Relaxed point defects in GeCuAsS (Pca21)

Each is one defect in a periodic cell, named by the atoms that it adds and removes. Nearby atoms may have rearranged, and its site needn't be the most stable one. Unless it was free, the lattice is the bulk crystal's, which may come from another functional.

Cu in place of one Ge atom (As16Cu17Ge15S16, charge -2, atomic moments summing to 0.8 μB), loosely relaxed in r2SCAN:
64
Lattice="-6.628 -7.6357 6.3442 6.628 -7.6357 6.3442 -6.628 7.6357 6.3442" pbc="T T T"
S 0.519 -2.88 2.481
Ge -0.424 -0.916 3.081
As -0.522 -1.143 5.542
As -3.821 1.116 5.535
As -3.945 -6.527 5.572
As 2.839 -6.517 5.557
S -0.517 -4.749 5.629
S -3.844 -2.942 5.653
Ge 0.492 -6.655 6.239
Cu -6.227 -6.556 6.167
Ge -6.165 1.018 6.242
Ge -2.853 -1.024 6.263
Cu -2.642 -4.759 6.502
Cu -5.981 -2.979 6.528
Cu 0.66 -2.97 6.514
Cu -2.657 2.959 6.514
Cu -5.997 4.7 6.518
Cu 4.003 -4.658 6.552
As -6.113 -6.502 8.573
As 3.857 -8.776 8.706
As -2.815 -8.747 8.707
As 0.513 -6.502 8.701
As -2.796 -1.14 8.724
As -6.116 1.129 8.712
S 0.541 -10.52 8.8
S -2.797 -4.76 8.813
S 3.859 -4.747 8.839
S -6.115 -2.918 8.819
S 0.534 -2.906 8.797
S -2.802 2.895 8.793
Ge -0.481 -8.628 9.416
Ge 2.855 -6.661 9.412
Ge -3.872 -6.64 9.438
Ge -7.095 -1.008 9.431
Ge -3.776 0.988 9.439
Ge -0.468 -1.02 9.509
Cu -3.974 -10.595 9.693
Cu 2.67 -10.594 9.703
Cu -7.226 -4.762 9.728
Cu -0.666 -4.669 9.689
Cu -3.981 -2.976 9.689
Cu -7.295 2.977 9.687
As -0.497 -8.754 11.883
As -3.819 -6.509 11.9
As -7.139 -1.139 11.889
As -0.423 -1.035 11.926
S -0.572 -12.283 11.958
S -3.848 -10.533 11.98
S -7.145 -4.762 12.018
S -0.526 -4.711 11.979
S -10.465 -2.897 11.998
S -3.85 -2.902 11.982
Ge -2.841 -8.629 12.605
Ge -2.746 -1.026 12.57
Ge -9.499 -0.943 12.58
Ge -6.149 -6.667 12.655
Cu -2.655 -4.667 12.858
Cu -5.963 -2.967 12.863
As -2.807 -8.763 15.065
As -6.124 -6.51 15.108
S -2.788 -4.743 15.146
Ge -3.767 -6.643 15.848
Cu -3.972 -10.607 16.053
Cu -7.328 -4.617 16.057

Ge in place of one S atom (As16Cu16Ge17S15, charge -1, atomic moments summing to 0.6 μB), relaxed in r2SCAN:
64
Lattice="-6.628 -7.6357 6.3442 6.628 -7.6357 6.3442 -6.628 7.6357 6.3442" pbc="T T T"
S 0.527 -2.867 2.486
Ge -0.481 -0.973 3.097
As -3.829 -6.508 5.547
As 2.787 -6.506 5.543
S -3.785 -2.931 5.54
As -0.522 -1.126 5.56
As -3.825 1.122 5.559
S -0.527 -4.701 5.657
Ge -6.166 -6.644 6.246
Ge 0.445 -6.632 6.267
Ge -2.871 -1.026 6.258
Ge -6.16 0.993 6.297
Cu -5.909 -3.037 6.361
Cu -2.652 -4.678 6.524
Cu 3.971 -4.679 6.528
Cu 0.678 -2.948 6.54
Cu -2.662 2.968 6.529
Cu -5.972 4.672 6.55
As -2.805 -8.795 8.717
As 3.813 -8.711 8.726
As -6.136 -6.484 8.718
As 0.517 -6.47 8.721
Ge -5.913 -3.013 8.68
As -2.895 -1.199 8.723
As -6.181 1.221 8.742
S 0.49 -10.493 8.826
S -2.743 -4.805 8.804
S 3.905 -4.675 8.823
S 0.528 -2.88 8.82
S -2.829 2.876 8.813
Ge -7.035 -1.02 9.348
Ge -3.799 -6.683 9.429
Ge 2.857 -6.574 9.433
Ge -0.513 -0.984 9.413
Ge -3.855 0.979 9.426
Ge -0.489 -8.571 9.457
Cu 2.648 -10.573 9.619
Cu -3.977 -10.611 9.715
Cu -0.65 -4.643 9.709
Cu -7.331 3.057 9.736
Cu -7.279 -4.68 9.788
Cu -3.824 -3.084 9.842
As -7.153 -1.092 11.832
S -0.557 -12.403 11.927
As -0.487 -8.8 11.913
As -3.817 -6.525 11.889
As -0.512 -1.146 11.876
S -3.836 -10.526 11.997
S -7.147 -4.722 12.035
S -0.51 -4.737 11.987
S -10.486 -2.906 11.982
S -3.828 -2.913 12.08
Ge -2.826 -8.636 12.647
Ge -6.156 -6.639 12.627
Ge -9.462 -1.008 12.597
Ge -2.835 -0.979 12.615
Cu -2.609 -4.715 12.881
Cu -6 -2.898 12.885
As -2.797 -8.724 15.096
As -6.135 -6.481 15.069
S -2.8 -4.729 15.15
Ge -3.811 -6.625 15.781
Cu -3.972 -10.569 16.035
Cu -7.337 -4.655 15.991

Ge in place of one Cu atom (As16Cu15Ge17S16, charge +1), relaxed in r2SCAN:
64
Lattice="-6.628 -7.6357 6.3442 6.628 -7.6357 6.3442 -6.628 7.6357 6.3442" pbc="T T T"
S 0.498 -2.868 2.482
Ge -0.489 -0.955 3.084
As -3.859 -6.454 5.543
S -3.516 -2.809 5.522
As -0.427 -1.09 5.54
As -3.795 1.204 5.532
As 2.762 -6.505 5.56
S -0.522 -4.754 5.644
Ge -6.187 -6.757 6.235
Ge 0.443 -6.669 6.269
Ge -2.723 -0.856 6.256
Ge -6.1 0.977 6.294
Ge -5.833 -3.276 6.474
Cu 0.661 -2.986 6.525
Cu -2.616 -4.683 6.567
Cu 3.832 -4.646 6.605
Cu -5.935 4.614 6.559
As -2.824 -8.761 8.729
As 3.812 -8.735 8.691
As -6.122 -6.479 8.688
As 0.492 -6.497 8.721
As -2.796 -1.103 8.7
As -6.119 1.176 8.736
S 0.53 -10.564 8.829
S -2.788 -4.717 8.825
S 0.514 -2.915 8.8
S -2.854 2.937 8.788
S 3.822 -4.697 8.856
S -6.124 -2.818 8.932
Ge -0.467 -8.649 9.404
Ge -3.782 -6.628 9.428
Ge 2.829 -6.62 9.42
Ge -0.46 -1.004 9.419
Ge -3.785 1.014 9.444
Ge -7.15 -0.906 9.483
Cu 2.657 -10.596 9.639
Cu -4.018 -10.575 9.706
Cu -7.292 -4.658 9.693
Cu -0.662 -4.66 9.73
Cu -3.959 -2.943 9.701
Cu -7.305 2.998 9.714
S -0.835 -12.701 11.837
As -0.503 -8.777 11.882
As -3.735 -6.49 11.885
As -0.502 -1.246 11.871
As -7.178 -1.146 11.924
S -3.854 -10.519 11.98
S -0.498 -4.778 12.003
S -7.128 -4.744 11.973
S -10.47 -2.863 12.004
S -3.852 -2.88 11.987
Ge -2.844 -8.645 12.636
Ge -6.068 -6.621 12.583
Ge -9.493 -0.952 12.622
Ge -2.826 -0.982 12.582
Cu -9.24 -4.61 12.864
Cu -2.625 -4.623 12.863
Cu -5.964 -2.973 12.879
As -6.121 -6.508 15.032
As -2.837 -8.756 15.093
S -2.779 -4.735 15.142
Ge -3.804 -6.613 15.771
Cu -7.349 -4.691 15.942
Cu -4.021 -10.579 16.08

Ge in place of one As atom (As39Cu40Ge41S40, charge -1), relaxed in r2SCAN:
160
Lattice="0 15.2714 0 6.628 7.6357 -12.6885 -13.2559 7.6357 -6.3442" pbc="T T T"
As -2.823 21.779 -16.65
As -6.13 24.036 -16.653
As -2.819 14.165 -16.633
Ge -6.189 16.489 -16.613
S -6.118 19.989 -16.556
S -2.788 25.823 -16.563
S -6.127 27.595 -16.553
S -2.747 18.182 -16.538
Ge -7.046 14.3 -15.978
Ge -0.478 14.26 -15.955
Ge -3.846 16.298 -15.982
Ge -7.095 21.904 -15.952
Ge -0.475 21.901 -15.951
Ge -3.786 23.919 -15.951
Cu -4.001 12.321 -15.689
Cu -0.634 18.227 -15.652
Cu -3.988 19.939 -15.69
Cu -7.319 25.839 -15.669
Cu -0.671 25.854 -15.676
Cu -7.343 18.262 -15.643
As -7.136 14.148 -13.503
As -0.507 14.154 -13.49
As -3.815 16.398 -13.505
As 2.824 16.401 -13.484
As -7.126 21.788 -13.486
As -0.5 21.788 -13.486
As -3.81 24.038 -13.482
As 2.829 24.034 -13.476
S -0.512 10.552 -13.387
S -3.837 12.365 -13.393
S 2.792 12.37 -13.389
S -7.17 18.203 -13.351
S -0.507 18.188 -13.37
S -3.833 19.994 -13.391
S 2.797 20.01 -13.386
S -7.145 25.825 -13.384
Ge -9.461 14.269 -12.771
Ge -2.849 14.278 -12.782
Ge 3.796 14.27 -12.772
Ge -6.163 16.279 -12.79
Ge 0.48 16.273 -12.774
Ge -9.463 21.904 -12.77
Ge -2.843 21.904 -12.777
Ge 3.813 21.907 -12.758
Ge -6.156 23.915 -12.773
Ge 0.484 23.913 -12.774
Cu -2.638 10.606 -12.518
Cu 4.002 10.607 -12.512
Cu -5.961 12.345 -12.512
Cu 0.668 12.343 -12.515
Cu -9.296 18.23 -12.482
Cu -2.644 18.218 -12.52
Cu 3.991 18.242 -12.516
Cu -5.951 19.975 -12.505
Cu 0.678 19.978 -12.507
Cu -9.269 25.876 -12.518
As 0.506 8.756 -10.308
As -9.451 14.138 -10.306
As -2.83 14.146 -10.317
As 3.813 14.142 -10.307
As -6.141 16.395 -10.319
As 0.494 16.39 -10.309
As -9.447 21.775 -10.307
As -2.822 21.781 -10.31
As 3.837 21.771 -10.294
As -6.133 24.028 -10.306
S -9.423 10.543 -10.227
S -2.798 10.546 -10.223
S 3.805 10.564 -10.219
S -6.119 12.352 -10.215
S 0.503 12.363 -10.222
S -9.432 18.182 -10.198
S -2.8 18.179 -10.221
S 3.825 18.178 -10.222
S -6.117 19.992 -10.211
S 0.503 19.988 -10.216
Ge -3.79 8.641 -9.602
Ge 2.854 8.632 -9.607
Ge -7.107 14.265 -9.606
Ge -0.49 14.268 -9.606
Ge -10.417 16.27 -9.593
Ge -3.802 16.276 -9.609
Ge 2.836 16.27 -9.606
Ge -7.108 21.9 -9.596
Ge -0.477 21.902 -9.605
Ge -10.408 23.907 -9.595
Cu -7.309 10.575 -9.327
Cu -0.677 10.577 -9.339
Cu -10.619 12.305 -9.328
Cu -3.997 12.316 -9.344
Cu 2.616 12.326 -9.331
Cu -7.305 18.212 -9.328
Cu -0.683 18.208 -9.333
Cu -10.629 19.956 -9.326
Cu -3.995 19.951 -9.34
Cu 2.63 19.952 -9.347
S 2.794 4.73 -7.056
As -0.502 6.514 -7.141
As -10.461 8.756 -7.139
As -3.813 8.768 -7.136
As 2.819 8.761 -7.138
S -3.832 12.367 -7.052
As -7.135 14.151 -7.14
As -0.501 14.151 -7.143
As -10.436 16.396 -7.129
As -3.816 16.4 -7.144
As 2.824 16.397 -7.141
As -7.137 21.791 -7.13
S -0.515 10.548 -7.049
S -7.151 10.552 -7.037
S -10.465 12.341 -7.037
S 2.789 12.366 -7.043
S -7.143 18.192 -7.04
S -0.513 18.182 -7.045
S -10.468 20.005 -7.039
S -3.833 20.004 -7.049
Ge -2.84 6.639 -6.427
Ge -6.156 8.646 -6.423
Ge 0.479 8.641 -6.431
Ge -12.791 8.652 -6.362
Ge -9.478 14.254 -6.428
Ge -2.839 14.275 -6.431
Ge -12.782 16.275 -6.428
Ge -6.157 16.279 -6.427
Ge 0.483 16.274 -6.429
Ge -9.477 21.913 -6.408
Cu 0.676 4.698 -6.179
Cu -2.638 10.606 -6.172
Cu -12.6 12.282 -6.162
Cu -5.956 12.335 -6.172
Cu 0.666 12.334 -6.17
Cu -9.269 18.244 -6.168
Cu -2.641 18.234 -6.181
Cu -12.596 19.971 -6.153
Cu -5.956 19.976 -6.164
Cu -9.278 10.563 -6.139
As -2.811 6.505 -3.963
As -6.123 8.757 -3.957
As 0.501 8.759 -3.964
As -2.815 14.144 -3.97
As -6.127 16.396 -3.962
As 0.507 16.389 -3.968
S -6.098 4.719 -3.87
S 0.524 4.73 -3.888
S -2.794 10.547 -3.879
S -6.095 12.366 -3.876
S 0.513 12.356 -3.881
S -2.797 18.179 -3.889
Ge -0.469 6.63 -3.254
Ge -3.781 8.637 -3.26
Ge -0.476 14.264 -3.256
Ge -3.784 16.273 -3.255
Cu -0.671 2.95 -3.03
Cu -3.981 4.678 -2.988
Cu -0.673 10.581 -2.989
Cu -3.979 12.319 -2.983
As -0.488 6.5 -0.789
As -0.481 14.167 -0.8
S -0.528 2.901 -0.748
S -0.516 10.547 -0.705
